Relaxed crystal structures

RbMgP (P4/nmm), relaxed in LAK:
{"group": "P4/nmm", "origin": 2, "cell": {"a": 4.473, "c": 7.93}, "sites": [["Rb", "2c", 0.25, 0.25, 0.3594], ["Mg", "2a", 0.75, 0.25, 0], ["P", "2c", 0.25, 0.25, 0.8256]]}

Rb2P3 (Fmmm), relaxed in LAK:
{"group": "Fmmm", "cell": {"a": 9.69, "b": 14.647, "c": 9.011}, "sites": [["Rb", "8g", 0.2828, 0, 0], ["Rb", "8f", 0.25, 0.25, 0.25], ["P", "8h", 0, 0.1478, 0], ["P", "16m", 0, 0.0734, 0.206]]}

MgP4 (P21/c), relaxed in LAK:
{"group": "P2_1/c", "cell": {"a": 5.203, "b": 5.135, "c": 7.581, "beta": 98.72}, "sites": [["Mg", "2a", 0, 0, 0], ["P", "4e", 0.2551, 0.2948, 0.2531], ["P", "4e", 0.4004, 0.6069, 0.1003]]}

RbZn4P3 (R-3m), relaxed in LAK:
{"group": "R-3m", "cell": {"a": 4.076, "c": 35.608}, "sites": [["Rb", "3b", 0, 0, 0.5], ["Zn", "6c", 0, 0, 0.0854], ["Zn", "6c", 0, 0, 0.3044], ["P", "3a", 0, 0, 0], ["P", "6c", 0, 0, 0.2376]]}
